Relaxed structures from a DFT study of H2 adsorbed on Mo/N-terminated β-Mo2N(001)

They can include metastable forms and reference structures, such as a clean host or a free molecule. Learned potentials proposed many of the starting structures, and made any amorphous part.

A slab (H2Mo72N36), relaxed in rev-vdW-DF2 with the first 72 atoms held:
110
Lattice="12.0037 0 0 -3.0009 9.0027 0 0 0 25" pbc="T T F"
Mo 1.511 1.5 6
Mo 7.512 1.5 6
Mo -1.49 4.501 6
Mo 4.511 4.501 6
Mo 1.51 7.502 6
Mo 7.512 7.502 6
N 0.01 0 6.094
N 6.012 0 6.094
N 3.011 3.001 6.094
N 9.013 3.001 6.094
N 0.01 6.002 6.094
N 6.012 6.002 6.094
Mo 4.511 1.5 6.188
Mo 10.513 1.5 6.188
Mo 1.511 4.501 6.188
Mo 7.512 4.501 6.188
Mo -1.49 7.502 6.188
Mo 4.511 7.502 6.188
Mo 3.011 0 7.997
Mo 9.013 0 7.997
Mo 0.01 3.001 7.997
Mo 6.012 3.001 7.997
Mo 3.011 6.002 7.997
Mo 9.013 6.002 7.997
N 1.511 1.5 8.091
N 7.512 1.5 8.091
N -1.49 4.501 8.091
N 4.511 4.501 8.091
N 1.51 7.502 8.091
N 7.512 7.502 8.091
Mo 0.01 0 8.185
Mo 6.012 0 8.185
Mo 3.011 3.001 8.185
Mo 9.013 3.001 8.185
Mo 0.01 6.002 8.185
Mo 6.012 6.002 8.185
Mo 4.511 1.5 9.993
Mo 10.513 1.5 9.993
Mo 1.511 4.501 9.993
Mo 7.512 4.501 9.993
Mo -1.49 7.502 9.993
Mo 4.511 7.502 9.993
N 3.011 0 10.088
N 9.013 0 10.088
N 0.01 3.001 10.088
N 6.012 3.001 10.088
N 3.011 6.002 10.088
N 9.013 6.002 10.088
Mo 1.511 1.5 10.182
Mo 7.512 1.5 10.182
Mo -1.49 4.501 10.182
Mo 4.511 4.501 10.182
Mo 1.51 7.502 10.182
Mo 7.512 7.502 10.182
Mo 0.01 0 11.99
Mo 6.012 0 11.99
Mo 3.011 3.001 11.99
Mo 9.013 3.001 11.99
Mo 0.01 6.002 11.99
Mo 6.012 6.002 11.99
N 4.511 1.5 12.084
N 10.513 1.5 12.084
N 1.511 4.501 12.084
N 7.512 4.501 12.084
N -1.49 7.502 12.084
N 4.511 7.502 12.084
Mo 3.011 0 12.178
Mo 9.013 0 12.178
Mo 0.01 3.001 12.178
Mo 6.012 3.001 12.178
Mo 3.011 6.002 12.178
Mo 9.013 6.002 12.178
N 0.008 6.002 14.025
N 0.009 0.003 14.063
N 3.01 3.001 14.063
N 9.012 3.003 14.065
N 6.011 6.003 14.062
N 3.009 9 14.065
Mo 1.512 1.5 14.169
Mo 7.512 1.499 14.167
Mo -1.473 4.517 14.152
Mo 4.508 4.506 14.164
Mo 1.494 7.482 14.152
Mo 7.519 7.495 14.164
Mo 4.507 1.49 14.267
Mo 10.52 1.511 14.266
Mo 1.515 4.498 14.268
Mo 7.523 4.509 14.266
Mo -1.495 7.505 14.269
Mo 4.503 7.495 14.265
Mo 3.016 0.001 15.985
Mo 0.007 2.999 15.985
Mo 6.011 3.004 15.975
Mo 3.018 6.005 15.987
Mo 9.008 5.998 15.987
Mo 6.014 8.998 15.974
Mo 0.006 0.006 16.056
Mo 6.035 0.022 16.062
Mo 3.018 2.995 16.055
Mo 8.99 2.974 16.062
Mo 0.01 6.001 16.113
Mo 6.014 6.003 16.058
N 1.513 1.499 16.334
N 7.514 1.497 16.349
N 4.516 4.499 16.328
N 10.494 4.481 16.28
N 1.531 7.518 16.281
N 7.514 7.504 16.329
H 0.315 5.688 17.978
H -0.287 6.297 17.981

A slab (H2Mo72N36), relaxed in rev-vdW-DF2 with the first 72 atoms held:
110
Lattice="12.0037 0 0 -3.0009 9.0027 0 0 0 25" pbc="T T F"
Mo 1.511 1.5 6
Mo 7.512 1.5 6
Mo -1.49 4.501 6
Mo 4.511 4.501 6
Mo 1.51 7.502 6
Mo 7.512 7.502 6
N 0.01 0 6.094
N 6.012 0 6.094
N 3.011 3.001 6.094
N 9.013 3.001 6.094
N 0.01 6.002 6.094
N 6.012 6.002 6.094
Mo 4.511 1.5 6.188
Mo 10.513 1.5 6.188
Mo 1.511 4.501 6.188
Mo 7.512 4.501 6.188
Mo -1.49 7.502 6.188
Mo 4.511 7.502 6.188
Mo 3.011 0 7.997
Mo 9.013 0 7.997
Mo 0.01 3.001 7.997
Mo 6.012 3.001 7.997
Mo 3.011 6.002 7.997
Mo 9.013 6.002 7.997
N 1.511 1.5 8.091
N 7.512 1.5 8.091
N -1.49 4.501 8.091
N 4.511 4.501 8.091
N 1.51 7.502 8.091
N 7.512 7.502 8.091
Mo 0.01 0 8.185
Mo 6.012 0 8.185
Mo 3.011 3.001 8.185
Mo 9.013 3.001 8.185
Mo 0.01 6.002 8.185
Mo 6.012 6.002 8.185
Mo 4.511 1.5 9.993
Mo 10.513 1.5 9.993
Mo 1.511 4.501 9.993
Mo 7.512 4.501 9.993
Mo -1.49 7.502 9.993
Mo 4.511 7.502 9.993
N 3.011 0 10.088
N 9.013 0 10.088
N 0.01 3.001 10.088
N 6.012 3.001 10.088
N 3.011 6.002 10.088
N 9.013 6.002 10.088
Mo 1.511 1.5 10.182
Mo 7.512 1.5 10.182
Mo -1.49 4.501 10.182
Mo 4.511 4.501 10.182
Mo 1.51 7.502 10.182
Mo 7.512 7.502 10.182
Mo 0.01 0 11.99
Mo 6.012 0 11.99
Mo 3.011 3.001 11.99
Mo 9.013 3.001 11.99
Mo 0.01 6.002 11.99
Mo 6.012 6.002 11.99
N 4.511 1.5 12.084
N 10.513 1.5 12.084
N 1.511 4.501 12.084
N 7.512 4.501 12.084
N -1.49 7.502 12.084
N 4.511 7.502 12.084
Mo 3.011 0 12.178
Mo 9.013 0 12.178
Mo 0.01 3.001 12.178
Mo 6.012 3.001 12.178
Mo 3.011 6.002 12.178
Mo 9.013 6.002 12.178
N 0.011 -0.001 14.063
N 3.012 3.005 14.06
N 9.012 3.002 14.063
N 0.013 6.001 14.06
N 6.009 6.003 14.06
N 3.01 8.999 14.06
Mo 1.508 1.503 14.159
Mo 7.514 1.498 14.159
Mo -1.492 4.502 14.163
Mo 1.484 4.476 14.249
Mo 4.512 4.5 14.16
Mo 1.51 7.503 14.16
Mo 4.538 7.528 14.249
Mo 7.514 7.502 14.163
Mo 4.511 1.5 14.263
Mo 10.513 1.5 14.268
Mo 7.509 4.5 14.264
Mo -1.487 7.504 14.264
Mo 3.005 0.009 15.987
Mo 0.006 3.002 15.98
Mo 6.017 2.991 15.986
Mo 3.011 6.002 16.024
Mo 9.013 6.002 15.984
Mo 6.016 9.001 15.98
Mo 6.024 0.012 16.055
Mo 2.999 2.989 16.055
Mo 9.005 3.008 16.062
Mo 0 5.99 16.055
Mo 6.023 6.013 16.055
Mo -2.983 8.996 16.061
N 1.495 1.506 16.332
N 7.528 1.495 16.332
N -1.498 4.499 16.332
N 4.54 4.471 16.292
N 1.482 7.533 16.292
N 7.52 7.505 16.333
H 2.707 5.701 17.89
H 3.315 6.297 17.89

A slab (H2Mo72N36), relaxed in rev-vdW-DF2 with the first 72 atoms held:
110
Lattice="12.0037 0 0 -3.0009 9.0027 0 0 0 25" pbc="T T F"
Mo 1.511 1.5 6
Mo 7.512 1.5 6
Mo -1.49 4.501 6
Mo 4.511 4.501 6
Mo 1.51 7.502 6
Mo 7.512 7.502 6
N 0.01 0 6.094
N 6.012 0 6.094
N 3.011 3.001 6.094
N 9.013 3.001 6.094
N 0.01 6.002 6.094
N 6.012 6.002 6.094
Mo 4.511 1.5 6.188
Mo 10.513 1.5 6.188
Mo 1.511 4.501 6.188
Mo 7.512 4.501 6.188
Mo -1.49 7.502 6.188
Mo 4.511 7.502 6.188
Mo 3.011 0 7.997
Mo 9.013 0 7.997
Mo 0.01 3.001 7.997
Mo 6.012 3.001 7.997
Mo 3.011 6.002 7.997
Mo 9.013 6.002 7.997
N 1.511 1.5 8.091
N 7.512 1.5 8.091
N -1.49 4.501 8.091
N 4.511 4.501 8.091
N 1.51 7.502 8.091
N 7.512 7.502 8.091
Mo 0.01 0 8.185
Mo 6.012 0 8.185
Mo 3.011 3.001 8.185
Mo 9.013 3.001 8.185
Mo 0.01 6.002 8.185
Mo 6.012 6.002 8.185
Mo 4.511 1.5 9.993
Mo 10.513 1.5 9.993
Mo 1.511 4.501 9.993
Mo 7.512 4.501 9.993
Mo -1.49 7.502 9.993
Mo 4.511 7.502 9.993
N 3.011 0 10.088
N 9.013 0 10.088
N 0.01 3.001 10.088
N 6.012 3.001 10.088
N 3.011 6.002 10.088
N 9.013 6.002 10.088
Mo 1.511 1.5 10.182
Mo 7.512 1.5 10.182
Mo -1.49 4.501 10.182
Mo 4.511 4.501 10.182
Mo 1.51 7.502 10.182
Mo 7.512 7.502 10.182
Mo 0.01 0 11.99
Mo 6.012 0 11.99
Mo 3.011 3.001 11.99
Mo 9.013 3.001 11.99
Mo 0.01 6.002 11.99
Mo 6.012 6.002 11.99
N 4.511 1.5 12.084
N 10.513 1.5 12.084
N 1.511 4.501 12.084
N 7.512 4.501 12.084
N -1.49 7.502 12.084
N 4.511 7.502 12.084
Mo 3.011 0 12.178
Mo 9.013 0 12.178
Mo 0.01 3.001 12.178
Mo 6.012 3.001 12.178
Mo 3.011 6.002 12.178
Mo 9.013 6.002 12.178
N 0.012 0.002 14.06
N 3.01 3 14.06
N 9.014 2.996 14.061
N 0.008 5.994 14.061
N 6.014 5.999 14.064
N 3.009 9 14.063
Mo 1.512 1.497 14.158
Mo 7.511 1.497 14.163
Mo 10.486 1.474 14.249
Mo -1.491 4.498 14.161
Mo 1.537 4.526 14.249
Mo 4.516 4.497 14.163
Mo 1.512 7.496 14.159
Mo 7.512 7.502 14.16
Mo 4.509 1.498 14.265
Mo 7.515 4.502 14.264
Mo -1.49 7.502 14.263
Mo 4.512 7.501 14.268
Mo 9.008 0 15.98
Mo 0.012 3 16.024
Mo 6.013 3 15.984
Mo 3.015 6 15.98
Mo 9.007 6.01 15.987
Mo 0.015 8.992 15.986
Mo 6.005 0.005 16.061
Mo 3.022 3.014 16.055
Mo 9.002 2.99 16.056
Mo 0.022 6.012 16.055
Mo 6.02 5.995 16.062
Mo 9.001 8.99 16.055
N 1.54 1.47 16.291
N 7.505 1.497 16.332
N 4.521 4.505 16.333
N 10.484 4.53 16.292
N 1.525 7.496 16.331
N 7.497 7.507 16.333
H -0.29 2.711 17.892
H 0.318 3.306 17.889

A slab (H2Mo72N36), relaxed in rev-vdW-DF2 with the first 72 atoms held:
110
Lattice="12.0037 0 0 -3.0009 9.0027 0 0 0 25" pbc="T T F"
Mo 1.511 1.5 6
Mo 7.512 1.5 6
Mo -1.49 4.501 6
Mo 4.511 4.501 6
Mo 1.51 7.502 6
Mo 7.512 7.502 6
N 0.01 0 6.094
N 6.012 0 6.094
N 3.011 3.001 6.094
N 9.013 3.001 6.094
N 0.01 6.002 6.094
N 6.012 6.002 6.094
Mo 4.511 1.5 6.188
Mo 10.513 1.5 6.188
Mo 1.511 4.501 6.188
Mo 7.512 4.501 6.188
Mo -1.49 7.502 6.188
Mo 4.511 7.502 6.188
Mo 3.011 0 7.997
Mo 9.013 0 7.997
Mo 0.01 3.001 7.997
Mo 6.012 3.001 7.997
Mo 3.011 6.002 7.997
Mo 9.013 6.002 7.997
N 1.511 1.5 8.091
N 7.512 1.5 8.091
N -1.49 4.501 8.091
N 4.511 4.501 8.091
N 1.51 7.502 8.091
N 7.512 7.502 8.091
Mo 0.01 0 8.185
Mo 6.012 0 8.185
Mo 3.011 3.001 8.185
Mo 9.013 3.001 8.185
Mo 0.01 6.002 8.185
Mo 6.012 6.002 8.185
Mo 4.511 1.5 9.993
Mo 10.513 1.5 9.993
Mo 1.511 4.501 9.993
Mo 7.512 4.501 9.993
Mo -1.49 7.502 9.993
Mo 4.511 7.502 9.993
N 3.011 0 10.088
N 9.013 0 10.088
N 0.01 3.001 10.088
N 6.012 3.001 10.088
N 3.011 6.002 10.088
N 9.013 6.002 10.088
Mo 1.511 1.5 10.182
Mo 7.512 1.5 10.182
Mo -1.49 4.501 10.182
Mo 4.511 4.501 10.182
Mo 1.51 7.502 10.182
Mo 7.512 7.502 10.182
Mo 0.01 0 11.99
Mo 6.012 0 11.99
Mo 3.011 3.001 11.99
Mo 9.013 3.001 11.99
Mo 0.01 6.002 11.99
Mo 6.012 6.002 11.99
N 4.511 1.5 12.084
N 10.513 1.5 12.084
N 1.511 4.501 12.084
N 7.512 4.501 12.084
N -1.49 7.502 12.084
N 4.511 7.502 12.084
Mo 3.011 0 12.178
Mo 9.013 0 12.178
Mo 0.01 3.001 12.178
Mo 6.012 3.001 12.178
Mo 3.011 6.002 12.178
Mo 9.013 6.002 12.178
N 0.01 0 14.024
N 6.012 0 14.062
N 3.01 2.998 14.065
N 9.012 3.002 14.063
N 0.01 6 14.063
N 6.012 6.004 14.065
Mo 1.494 1.483 14.153
Mo 7.517 1.495 14.164
Mo -1.49 4.501 14.169
Mo 4.511 4.501 14.168
Mo 1.506 7.508 14.164
Mo 7.529 7.52 14.153
Mo 4.502 1.493 14.265
Mo 10.508 1.504 14.269
Mo 1.505 4.491 14.267
Mo 7.518 4.512 14.267
Mo -1.485 7.499 14.268
Mo 4.521 7.51 14.265
Mo 3.017 0.003 15.987
Mo 0.014 3.002 15.985
Mo 6.013 2.998 15.974
Mo 3.009 6.005 15.974
Mo 9.009 6.001 15.985
Mo 6.006 9 15.987
Mo 0.01 0 16.113
Mo 6.012 0 16.058
Mo 3.034 3.026 16.062
Mo 9.007 3.007 16.055
Mo 0.016 5.996 16.056
Mo 5.989 5.977 16.062
N 1.531 1.518 16.281
N 7.511 1.503 16.328
N -1.49 4.502 16.334
N 4.511 4.501 16.349
N 1.512 7.5 16.328
N 7.492 7.484 16.281
H 11.711 0.305 17.979
H -2.69 8.699 17.98
